Relaxed structures: Ag2SnS2Te

In Ag2SnS2Te, every Ag atom was replaced by Na or Cu. Each began in the structure of Ag2SnS2Te, and the atoms and the lattice relaxed within its symmetry.

Ag2SnS2Te (Imm2), relaxed in PBEsol (GPAW):
{"group": "Imm2", "cell": {"a": 4.273, "b": 12.272, "c": 5.987}, "sites": [["Ag", "4d", 0, 0.3182, 0.0003], ["S", "4d", 0, 0.1692, 0.2873], ["Sn", "2a", 0, 0, 0.0839], ["Te", "2b", 0, 0.5, 0.2796]]}

Ag2SnS2Te (Imm2), relaxed in PBEsol+D3(BJ)-ATM (our DFT code):
{"group": "Imm2", "cell": {"a": 4.244, "b": 12.136, "c": 5.913}, "sites": [["Ag", "4d", 0, 0.317, 0.9983], ["S", "4d", 0, 0.1702, 0.2899], ["Sn", "2a", 0, 0, 0.0842], ["Te", "2b", 0, 0.5, 0.2782]]}

Ag2SnS2Te (Imm2), relaxed in optB88-vdW (CP2K):
{"group": "Imm2", "cell": {"a": 4.394, "b": 12.577, "c": 6.138}, "sites": [["Ag", "4d", 0, 0.3131, 0.0024], ["S", "4d", 0, 0.1666, 0.7114], ["Sn", "2a", 0, 0, 0.9165], ["Te", "2b", 0, 0.5, 0.7172]]}

Na2SnS2Te (Imm2), relaxed in PBEsol (GPAW):
{"group": "Imm2", "cell": {"a": 4.317, "b": 12.845, "c": 6.819}, "sites": [["Na", "4d", 0, 0.3149, 0.9998], ["S", "4d", 0, 0.1565, 0.266], ["Sn", "2a", 0, 0, 0.0866], ["Te", "2b", 0, 0.5, 0.3205]]}

Na2SnS2Te (Imm2), relaxed in r2SCAN (our DFT code):
{"group": "Imm2", "cell": {"a": 4.343, "b": 12.976, "c": 6.788}, "sites": [["Na", "4d", 0, 0.3142, 0.0007], ["S", "4d", 0, 0.155, 0.2664], ["Sn", "2a", 0, 0, 0.0861], ["Te", "2b", 0, 0.5, 0.3185]]}

Na2SnS2Te (Imm2), relaxed in PBEsol+D3(BJ)-ATM (our DFT code):
{"group": "Imm2", "cell": {"a": 4.273, "b": 12.704, "c": 6.652}, "sites": [["Na", "4d", 0, 0.3136, 0.0016], ["S", "4d", 0, 0.157, 0.2701], ["Sn", "2a", 0, 0, 0.0843], ["Te", "2b", 0, 0.5, 0.3112]]}

Cu2SnS2Te (Imm2), relaxed in PBEsol+D3(BJ)-ATM (our DFT code):
{"group": "Imm2", "cell": {"a": 3.95, "b": 11.692, "c": 5.539}, "sites": [["Cu", "4d", 0, 0.3124, 0.0006], ["S", "4d", 0, 0.1834, 0.3013], ["Sn", "2a", 0, 0, 0.0921], ["Te", "2b", 0, 0.5, 0.2428]]}

Cu2SnS2Te (Imm2), relaxed in optB88-vdW (CP2K):
{"group": "Imm2", "cell": {"a": 4.092, "b": 12.122, "c": 5.739}, "sites": [["Cu", "4d", 0, 0.3103, 0.9997], ["S", "4d", 0, 0.1822, 0.3004], ["Sn", "2a", 0, 0, 0.091], ["Te", "2b", 0, 0.5, 0.2474]]}

Na2SnS2Te (Imm2), held on the lattice of Ag2SnS2Te, relaxed in HSE06 (our DFT code):
{"group": "Imm2", "cell": {"a": 4.309, "b": 12.481, "c": 6.156}, "sites": [["Na", "4d", 0, 0.3067, 0.9985], ["S", "4d", 0, 0.1553, 0.285], ["Sn", "2a", 0, 0, 0.0779], ["Te", "2b", 0, 0.5, 0.2937]]}

Na2SnS2Te (Imm2), held on the lattice of Ag2SnS2Te, relaxed in PBEsol (GPAW):
{"group": "Imm2", "cell": {"a": 4.273, "b": 12.272, "c": 5.987}, "sites": [["Na", "4d", 0, 0.293, 0.9945], ["S", "4d", 0, 0.1508, 0.3039], ["Sn", "2a", 0, 0, 0.0689], ["Te", "2b", 0, 0.5, 0.2731]]}

Na2SnS2Te (Imm2), held on the lattice of Ag2SnS2Te, relaxed in r2SCAN (our DFT code):
{"group": "Imm2", "cell": {"a": 4.316, "b": 12.429, "c": 6.1}, "sites": [["Na", "4d", 0, 0.304, 0.9976], ["S", "4d", 0, 0.1548, 0.2899], ["Sn", "2a", 0, 0, 0.076], ["Te", "2b", 0, 0.5, 0.2877]]}

Na2SnS2Te (Imm2), held on the lattice of Ag2SnS2Te, relaxed in PBEsol+D3(BJ)-ATM (our DFT code):
{"group": "Imm2", "cell": {"a": 4.244, "b": 12.136, "c": 5.914}, "sites": [["Na", "4d", 0, 0.2817, 0.9863], ["S", "4d", 0, 0.1486, 0.3168], ["Sn", "2a", 0, 0, 0.0676], ["Te", "2b", 0, 0.5, 0.265]]}
